Relaxed structures: I-42d ZnGeAs2(100) on Pnma CaZrO3(010)

1 cell of ZnGeAs2(100) on 2 of CaZrO3(010), with [010] along [100]; the film is strained by +1.9% and −0.2% in the plane and −0.8% along its normal. The learned potential PET-MAD placed the film on the substrate, for up to three pairs of terminations. DFT then relaxed up to 6 Å on each side of the interface, with the rest of the substrate held and the rest of the film rigid, and the same atoms of each slab alone.

The interface (32 As, 20 Ca, 16 Ge, 60 O, 16 Zn and 20 Zr atoms), relaxed in r2SCAN+rVV10:
164
Lattice="0 5.7655 0 -11.1439 0 0 0 0 56" pbc="T T F"
O -7.823 2.58 6.838
O -2.251 2.58 6.838
O -6.107 5.459 6.838
O -0.535 5.459 6.838
Ca -8.215 0.346 7.017
Ca -2.643 0.346 7.017
Ca -5.712 3.229 7.018
Ca -0.14 3.229 7.018
O -10.099 1.763 8.358
O -4.527 1.763 8.358
O -9.403 4.645 8.356
O -3.831 4.645 8.356
Zr -11.123 0.01 8.773
Zr -5.551 0.01 8.773
Zr -8.377 2.892 8.773
Zr -2.805 2.892 8.773
O -7.321 1.065 9.197
O -1.749 1.065 9.197
O -6.605 3.946 9.194
O -1.034 3.946 9.194
O -10.547 0.247 10.816
O -4.976 0.247 10.816
Ca -5.63 2.579 10.821
Ca -0.058 2.579 10.821
O -8.954 3.131 10.815
O -3.382 3.131 10.815
Ca -8.301 5.461 10.822
Ca -2.729 5.461 10.822
O -7.261 1.151 12.346
O -1.69 1.151 12.346
O -6.668 4.034 12.346
O -1.096 4.034 12.346
Zr -5.572 0 12.8
Zr 0 0 12.8
Zr -8.358 2.883 12.8
Zr -2.786 2.883 12.8
O -10.047 1.732 13.254
O -4.476 1.732 13.254
O -9.454 4.615 13.254
O -3.882 4.615 13.254
Ca -8.433 0.302 14.799
Ca -2.861 0.302 14.799
O -7.761 2.644 14.799
O -2.189 2.644 14.799
Ca -11.069 3.185 14.799
Ca -5.497 3.185 14.799
O -6.169 5.527 14.799
O -0.597 5.527 14.799
O -10.047 1.732 16.345
O -4.476 1.732 16.345
O -9.454 4.615 16.345
O -3.882 4.615 16.345
Zr -5.572 0 16.799
Zr 0 0 16.799
Zr -8.358 2.883 16.799
Zr -2.786 2.883 16.799
O -7.261 1.151 17.253
O -1.69 1.151 17.253
O -6.668 4.034 17.253
O -1.096 4.034 17.253
O -10.546 0.239 18.799
O -4.975 0.239 18.799
Ca -5.647 2.581 18.799
Ca -0.075 2.581 18.799
O -8.955 3.122 18.799
O -3.383 3.122 18.799
Ca -8.283 5.464 18.799
Ca -2.711 5.464 18.799
O -7.252 1.156 20.321
O -1.677 1.161 20.325
O -6.679 4.04 20.339
O -1.107 4.041 20.33
Zr -8.362 2.869 20.782
Zr -2.796 2.877 20.792
Zr -5.564 5.752 20.795
Zr 0.001 5.751 20.779
O -10.041 1.723 21.246
O -4.477 1.732 21.24
O -9.45 4.607 21.236
O -3.875 4.623 21.25
Ca -8.476 0.287 22.792
Ca -2.857 0.301 22.836
O -7.755 2.58 22.798
O -2.198 2.623 22.79
O -6.178 5.603 22.807
O -0.575 5.582 22.788
Ca -11.077 3.119 22.866
Ca -5.484 3.094 22.883
O -9.513 4.505 24.23
O -3.935 4.486 24.236
O -9.906 1.569 24.322
O -4.361 1.584 24.331
Zr -8.338 2.974 24.705
Zr -5.511 5.68 24.732
Zr -0.024 5.733 24.736
Zr -2.706 2.93 24.766
O -6.62 3.945 24.957
O -1.001 3.939 24.955
O -1.701 1.082 25.12
O -7.232 1.125 25.338
Ge -6.997 1.295 27.118
Zn -1.522 1.339 27.084
As -8.536 3.006 27.712
As -2.988 3.096 27.704
As -5.294 5.597 27.661
As -10.924 5.606 27.772
Zn -4.119 1.442 29.15
Ge -1.392 4.26 29.11
Zn -6.94 4.381 29.126
Ge -9.792 1.481 29.206
As -8.328 0.058 30.547
As -5.559 2.889 30.527
As -2.732 5.745 30.54
As -0.022 2.903 30.601
Ge -4.159 4.337 31.933
Zn -9.723 4.356 31.939
Zn -1.397 1.43 31.963
Ge -6.939 1.474 31.958
As -5.556 0.017 33.348
As -8.35 2.89 33.349
As -2.763 2.903 33.349
As -11.128 0.017 33.35
Zn -6.951 4.338 34.748
Ge -9.736 1.454 34.756
Zn -4.162 1.46 34.751
Ge -1.377 4.342 34.753
As -8.335 0.021 36.155
As -2.778 0.007 36.154
As -11.128 2.9 36.154
As -5.556 2.9 36.156
Ge -6.949 1.459 37.559
Zn -1.379 1.455 37.553
Zn -9.734 4.343 37.556
Ge -4.164 4.337 37.562
As -11.128 0.017 38.961
As -5.556 0.017 38.959
As -8.35 2.89 38.96
As -2.763 2.903 38.96
Ge -9.736 1.454 40.367
Zn -4.162 1.46 40.362
Zn -6.951 4.338 40.358
Ge -1.377 4.342 40.364
As -8.335 0.021 41.766
As -2.778 0.007 41.765
As -11.128 2.9 41.765
As -5.556 2.9 41.766
Ge -6.949 1.459 43.169
Zn -1.379 1.455 43.164
Zn -9.734 4.343 43.167
Ge -4.164 4.337 43.172
As -2.759 2.861 44.502
As -5.578 0.046 44.581
As -0.007 0.011 44.563
As -8.328 2.892 44.616
Ge -1.376 4.257 45.927
Ge -9.724 1.397 46.026
Zn -4.194 1.54 45.982
Zn -7.069 4.506 46.047
As -4.989 3.505 47.307
As -3.203 5.309 47.263
As -0.199 2.688 47.429
As -8.192 0.306 47.585
Zn -9.731 4.358 47.713
Ge -3.581 3.841 49.198

The strained slab of I-42d ZnGeAs2(100) alone (32 As, 16 Ge and 16 Zn atoms), relaxed in r2SCAN+rVV10:
64
Lattice="0 5.7655 0 -11.1439 0 0 0 0 38.4" pbc="T T F"
Ge -7.658 0.838 7.615
Zn -1.377 1.451 8.999
As -2.909 3.176 9.122
As -10.912 5.534 9.308
As -6.149 0.632 9.45
As -7.915 2.398 9.522
Zn -4.034 1.637 10.692
Ge -1.381 4.24 10.706
Ge -9.745 1.324 10.832
Zn -6.937 4.429 10.811
As -2.79 5.745 12.086
As -11.133 2.841 12.171
As -5.518 2.932 12.163
As -8.387 5.714 12.286
Zn -1.413 1.404 13.543
Ge -6.939 1.454 13.569
Zn -9.798 4.256 13.62
Ge -4.143 4.353 13.581
As -11.128 0.003 14.98
As -5.556 0.003 14.978
As -8.35 2.876 14.979
As -2.763 2.89 14.979
Ge -9.736 1.44 16.386
Zn -4.162 1.447 16.381
Zn -6.951 4.324 16.377
Ge -1.377 4.328 16.383
As -8.335 0.007 17.785
As -11.128 2.886 17.784
As -5.556 2.886 17.785
As -2.778 5.759 17.784
Ge -6.949 1.445 19.188
Zn -1.379 1.441 19.183
Zn -9.734 4.329 19.186
Ge -4.164 4.323 19.191
As -11.128 0.003 20.591
As -5.556 0.003 20.589
As -8.35 2.876 20.589
As -2.763 2.89 20.59
Ge -9.736 1.44 21.997
Zn -4.162 1.447 21.991
Zn -6.951 4.324 21.988
Ge -1.377 4.328 21.994
As -8.335 0.007 23.395
As -11.128 2.886 23.394
As -5.556 2.886 23.396
As -2.778 5.759 23.395
Ge -6.949 1.445 24.799
Zn -1.379 1.441 24.794
Zn -9.734 4.329 24.797
Ge -4.164 4.323 24.802
As -2.759 2.847 26.132
As -5.578 0.032 26.211
As -8.328 2.878 26.245
As -0.007 5.763 26.193
Zn -4.194 1.526 27.612
Ge -1.376 4.243 27.556
Ge -9.724 1.383 27.656
Zn -7.069 4.492 27.676
As -4.989 3.491 28.937
As -3.203 5.295 28.893
As -0.2 2.675 29.059
As -8.192 0.292 29.215
Zn -9.731 4.344 29.343
Ge -3.581 3.828 30.828

The interface (32 As, 20 Ca, 16 Ge, 60 O, 16 Zn and 20 Zr atoms), relaxed in r2SCAN+rVV10:
164
Lattice="0 5.7655 0 -11.1439 0 0 0 0 56" pbc="T T F"
O -7.297 1.101 6.809
O -1.725 1.101 6.809
O -6.632 3.982 6.806
O -1.06 3.982 6.806
Zr -5.697 0.007 7.232
Zr -0.125 0.007 7.232
Zr -8.234 2.891 7.232
Zr -2.662 2.891 7.232
O -9.954 1.575 7.588
O -4.382 1.575 7.588
O -9.548 4.459 7.587
O -3.976 4.459 7.587
Ca -8.497 0.253 9.027
Ca -2.925 0.253 9.027
Ca -11.006 3.135 9.028
Ca -5.434 3.135 9.028
O -7.735 2.646 9.144
O -2.163 2.646 9.144
O -6.195 5.529 9.144
O -0.623 5.529 9.144
O -10.04 1.714 10.667
O -4.468 1.714 10.667
O -9.462 4.597 10.667
O -3.89 4.597 10.667
Zr -8.362 2.864 11.151
Zr -2.79 2.864 11.151
Zr -11.14 5.747 11.152
Zr -5.568 5.747 11.152
O -7.261 1.151 11.595
O -1.69 1.151 11.595
O -6.668 4.034 11.595
O -1.096 4.034 11.595
O -10.546 0.239 13.141
O -4.975 0.239 13.141
Ca -5.647 2.581 13.141
Ca -0.075 2.581 13.141
O -8.955 3.122 13.141
O -3.383 3.122 13.141
Ca -8.283 5.464 13.141
Ca -2.711 5.464 13.141
O -7.261 1.151 14.686
O -1.69 1.151 14.686
O -6.668 4.034 14.686
O -1.096 4.034 14.686
Zr -5.572 0 15.14
Zr 0 0 15.14
Zr -8.358 2.883 15.14
Zr -2.786 2.883 15.14
O -10.047 1.732 15.595
O -4.476 1.732 15.595
O -9.454 4.615 15.595
O -3.882 4.615 15.595
Ca -8.433 0.302 17.14
Ca -2.861 0.302 17.14
O -7.761 2.644 17.14
O -2.189 2.644 17.14
Ca -11.069 3.185 17.14
Ca -5.497 3.185 17.14
O -6.169 5.527 17.14
O -0.597 5.527 17.14
O -10.047 1.732 18.686
O -4.476 1.732 18.686
O -9.454 4.615 18.686
O -3.882 4.615 18.686
Zr -5.572 0 19.14
Zr 0 0 19.14
Zr -8.358 2.883 19.14
Zr -2.786 2.883 19.14
O -7.261 1.151 19.594
O -1.69 1.151 19.594
O -6.668 4.034 19.594
O -1.096 4.034 19.594
O -10.562 0.234 21.129
O -4.95 0.252 21.12
Ca -5.661 2.559 21.095
Ca -0.048 2.571 21.113
O -8.962 3.129 21.134
Ca -8.299 5.47 21.122
Ca -2.71 5.481 21.127
O -3.406 3.121 21.15
O -6.634 3.983 22.636
O -1.083 3.963 22.641
O -7.271 1.134 22.672
O -1.74 1.123 22.776
Zr -8.318 2.893 23.128
Zr -2.798 2.909 23.094
Zr -5.582 0.008 23.181
Zr -0.004 5.759 23.191
O -10.036 1.712 23.601
O -9.438 4.597 23.625
O -3.86 4.608 23.621
O -4.451 1.724 23.67
Ca -2.743 0.325 25.005
Ca -10.986 3.248 25.002
O -0.677 5.333 25.01
O -6.23 5.399 25.008
Ca -8.315 0.334 25.053
O -7.814 2.631 25.129
Ca -5.512 3.263 25.051
O -2.291 2.705 25.24
Ge -2.134 3.087 27.014
Zn -7.783 3.215 27.015
As -0.347 1.754 27.633
As -3.65 4.799 27.655
As -9.162 5 27.721
As -5.971 1.772 27.81
Ge -7.567 0.387 29.146
Zn -2.013 0.485 29.081
Zn -10.361 3.339 29.166
Ge -4.869 3.359 29.277
As -8.927 1.892 30.539
As -0.615 4.809 30.53
As -3.358 1.946 30.551
As -6.197 4.824 30.654
Ge -10.35 0.486 31.94
Zn -4.752 0.514 31.965
Zn -7.593 3.333 31.975
Ge -1.982 3.378 31.965
As -6.173 1.925 33.363
As -0.602 1.925 33.361
As -8.952 4.812 33.362
As -3.395 4.798 33.361
Ge -7.566 0.484 34.766
Zn -1.997 0.481 34.76
Zn -10.352 3.369 34.763
Ge -4.781 3.362 34.769
As -8.967 1.916 36.167
As -3.38 1.929 36.167
As -6.174 4.808 36.166
As -0.602 4.808 36.168
Ge -10.353 0.48 37.574
Zn -4.78 0.486 37.569
Zn -7.569 3.364 37.565
Ge -1.994 3.367 37.571
As -6.173 1.925 38.974
As -0.602 1.925 38.972
As -8.952 4.812 38.973
As -3.395 4.798 38.972
Ge -7.566 0.484 40.376
Zn -1.997 0.481 40.371
Zn -10.352 3.369 40.374
Ge -4.781 3.362 40.379
As -8.967 1.916 41.778
As -3.38 1.929 41.778
As -6.174 4.808 41.777
As -0.602 4.808 41.779
Ge -10.353 0.48 43.185
Zn -4.78 0.486 43.18
Zn -7.569 3.364 43.176
Ge -1.994 3.367 43.182
As -8.948 4.769 44.515
As -6.196 1.919 44.576
As -0.624 1.954 44.593
As -3.374 4.801 44.628
Ge -7.566 0.4 45.939
Ge -4.769 3.305 46.039
Zn -10.383 3.448 45.995
Zn -2.115 0.649 46.059
As -9.392 1.452 47.276
As -0.035 5.413 47.32
As -6.389 4.597 47.442
As -3.237 2.215 47.597
Zn -4.776 0.501 47.726
Ge -9.771 5.75 49.211

The interface (32 As, 20 Ca, 16 Ge, 60 O, 16 Zn and 20 Zr atoms), relaxed in r2SCAN+rVV10:
164
Lattice="0 5.7655 0 -11.1439 0 0 0 0 56" pbc="T T F"
O -7.297 1.101 7.098
O -1.725 1.101 7.098
O -6.632 3.982 7.096
O -1.06 3.982 7.096
Zr -5.697 0.007 7.521
Zr -0.125 0.007 7.521
Zr -8.234 2.891 7.521
Zr -2.662 2.891 7.521
O -9.954 1.575 7.877
O -4.382 1.575 7.877
O -9.548 4.459 7.877
O -3.976 4.459 7.877
Ca -8.497 0.253 9.316
Ca -2.925 0.253 9.316
Ca -11.006 3.135 9.318
Ca -5.434 3.135 9.318
O -7.735 2.646 9.433
O -2.163 2.646 9.433
O -6.195 5.529 9.434
O -0.623 5.529 9.434
O -10.04 1.714 10.957
O -4.468 1.714 10.957
O -9.462 4.597 10.957
O -3.89 4.597 10.957
Zr -8.362 2.864 11.441
Zr -2.79 2.864 11.441
Zr -11.14 5.747 11.442
Zr -5.568 5.747 11.442
O -7.261 1.151 11.885
O -1.69 1.151 11.885
O -6.668 4.034 11.885
O -1.096 4.034 11.885
O -10.546 0.239 13.431
O -4.975 0.239 13.431
Ca -5.647 2.581 13.431
Ca -0.075 2.581 13.431
O -8.955 3.122 13.431
O -3.383 3.122 13.431
Ca -8.283 5.464 13.431
Ca -2.711 5.464 13.431
O -7.261 1.151 14.976
O -1.69 1.151 14.976
O -6.668 4.034 14.976
O -1.096 4.034 14.976
Zr -5.572 0 15.43
Zr 0 0 15.43
Zr -8.358 2.883 15.43
Zr -2.786 2.883 15.43
O -10.047 1.732 15.884
O -4.476 1.732 15.884
O -9.454 4.615 15.884
O -3.882 4.615 15.884
Ca -8.433 0.302 17.43
Ca -2.861 0.302 17.43
O -7.761 2.644 17.43
O -2.189 2.644 17.43
Ca -11.069 3.185 17.43
Ca -5.497 3.185 17.43
O -6.169 5.527 17.43
O -0.597 5.527 17.43
O -10.047 1.732 18.975
O -4.476 1.732 18.975
O -9.454 4.615 18.975
O -3.882 4.615 18.975
Zr -5.572 0 19.429
Zr 0 0 19.429
Zr -8.358 2.883 19.429
Zr -2.786 2.883 19.429
O -7.261 1.151 19.884
O -1.69 1.151 19.884
O -6.668 4.034 19.884
O -1.096 4.034 19.884
O -10.543 0.242 21.401
O -4.988 0.23 21.446
Ca -5.64 2.588 21.449
Ca -0.075 2.563 21.395
O -8.928 3.115 21.432
O -3.416 3.135 21.431
Ca -8.298 5.488 21.432
Ca -2.704 5.466 21.42
O -1.102 4.001 22.844
O -1.684 1.206 22.93
O -6.648 4.031 23.039
O -7.292 1.117 23.056
Zr -0.036 0.012 23.446
Zr -8.394 2.91 23.401
Zr -2.756 2.908 23.415
Zr -5.537 0.008 23.461
O -4.506 1.767 23.819
O -9.436 4.651 23.829
O -10.062 1.781 23.872
O -3.847 4.64 23.892
O -0.927 5.292 25.128
Ca -8.253 0.337 25.225
Ca -5.392 3.207 25.33
O -7.559 2.557 25.391
Ca -0.082 3.233 25.365
Ca -2.882 0.32 25.471
O -2.473 2.612 25.54
O -5.924 5.497 25.556
As -8.328 3.634 26.749
As -10.579 0.806 26.934
Zn -2.334 2.932 27.542
Zn -6.366 5.027 27.599
Ge -0.668 4.834 28.131
Ge -9.191 2.104 28.368
As -4.57 3.765 28.882
As -1.963 0.888 29.116
As -7.367 0.8 29.24
As -10.282 3.791 29.71
Ge -5.97 2.336 30.479
Ge -3.407 5.296 30.508
Zn -0.686 2.259 30.752
Zn -8.716 5.244 30.79
As -10.284 0.875 32.043
As -4.728 0.902 31.993
As -7.378 3.672 32.02
As -2.046 3.848 32.004
Ge -8.887 2.311 33.425
Zn -3.314 2.317 33.42
Zn -6.103 5.194 33.417
Ge -0.529 5.198 33.422
As -7.486 0.877 34.824
As -1.93 0.864 34.823
As -10.28 3.756 34.823
As -4.708 3.756 34.825
Ge -6.101 2.315 36.227
Zn -0.531 2.312 36.222
Zn -8.886 5.2 36.225
Ge -3.315 5.193 36.231
As -10.28 0.873 37.63
As -4.708 0.873 37.628
As -7.502 3.747 37.629
As -1.914 3.76 37.629
Ge -8.887 2.311 39.036
Zn -3.314 2.317 39.031
Zn -6.103 5.194 39.028
Ge -0.529 5.198 39.033
As -7.486 0.877 40.435
As -1.93 0.864 40.434
As -10.28 3.756 40.434
As -4.708 3.756 40.435
Ge -6.101 2.315 41.838
Zn -0.531 2.312 41.833
Zn -8.886 5.2 41.836
Ge -3.315 5.193 41.841
As -10.28 0.873 43.241
As -4.708 0.873 43.239
As -7.502 3.747 43.239
As -1.914 3.76 43.24
Zn -6.157 5.28 44.562
Ge -8.905 2.253 44.695
Zn -3.25 2.261 44.664
Ge -0.48 5.178 44.658
As -4.699 3.882 45.799
As -1.893 0.741 46.1
As -7.386 0.953 46.121
As -10.258 3.732 46.161
Zn -8.045 4.546 47.074
Zn -1.092 2.674 47.266
Ge -6.216 2.786 47.34
Ge -3.556 5.279 47.446
As -4.508 1.613 48.823
As -2.724 3.395 48.92

The strained slab of I-42d ZnGeAs2(100) alone (32 As, 16 Ge and 16 Zn atoms), relaxed in r2SCAN+rVV10:
64
Lattice="0 5.7655 0 -11.1439 0 0 0 0 35.84" pbc="T T F"
As -8.329 4.111 6.645
As -10.089 0.141 6.76
Ge -9.14 2.236 8.132
Ge -0.679 4.735 8.221
Zn -6.685 4.828 8.277
Zn -2.498 2.964 8.464
As -1.84 0.808 9.432
As -4.703 3.788 9.356
As -7.49 0.991 9.459
As -10.325 3.618 9.762
Ge -3.386 5.295 10.829
Ge -6.053 2.335 10.869
Zn -8.841 5.211 10.871
Zn -0.631 2.218 11.046
As -10.278 0.826 12.324
As -4.734 0.888 12.302
As -7.473 3.742 12.292
As -2.02 3.816 12.286
Ge -8.901 2.299 13.708
Zn -3.327 2.305 13.703
Zn -6.116 5.183 13.699
Ge -0.542 5.187 13.705
As -7.5 0.866 15.107
As -1.943 0.853 15.106
As -10.293 3.745 15.105
As -4.721 3.745 15.107
Ge -6.114 2.304 16.51
Zn -0.544 2.3 16.505
Zn -8.899 5.188 16.508
Ge -3.329 5.182 16.513
As -10.293 0.862 17.913
As -4.721 0.862 17.911
As -7.515 3.735 17.911
As -1.928 3.749 17.912
Ge -8.901 2.299 19.319
Zn -3.327 2.305 19.313
Zn -6.116 5.183 19.31
Ge -0.542 5.187 19.316
As -7.5 0.866 20.718
As -1.943 0.853 20.717
As -10.293 3.745 20.716
As -4.721 3.745 20.718
Ge -6.114 2.304 22.121
Zn -0.544 2.3 22.116
Zn -8.899 5.188 22.119
Ge -3.329 5.182 22.124
As -10.293 0.862 23.524
As -4.721 0.862 23.522
As -7.515 3.735 23.522
As -1.928 3.749 23.523
Zn -6.17 5.268 24.845
Zn -3.264 2.25 24.947
Ge -0.494 5.167 24.941
Ge -8.918 2.241 24.977
As -4.712 3.87 26.082
As -1.906 0.729 26.383
As -7.4 0.941 26.404
As -10.272 3.721 26.444
Zn -8.058 4.535 27.357
Zn -1.105 2.663 27.548
Ge -6.229 2.774 27.622
Ge -3.569 5.267 27.729
As -4.521 1.602 29.106
As -2.738 3.383 29.203
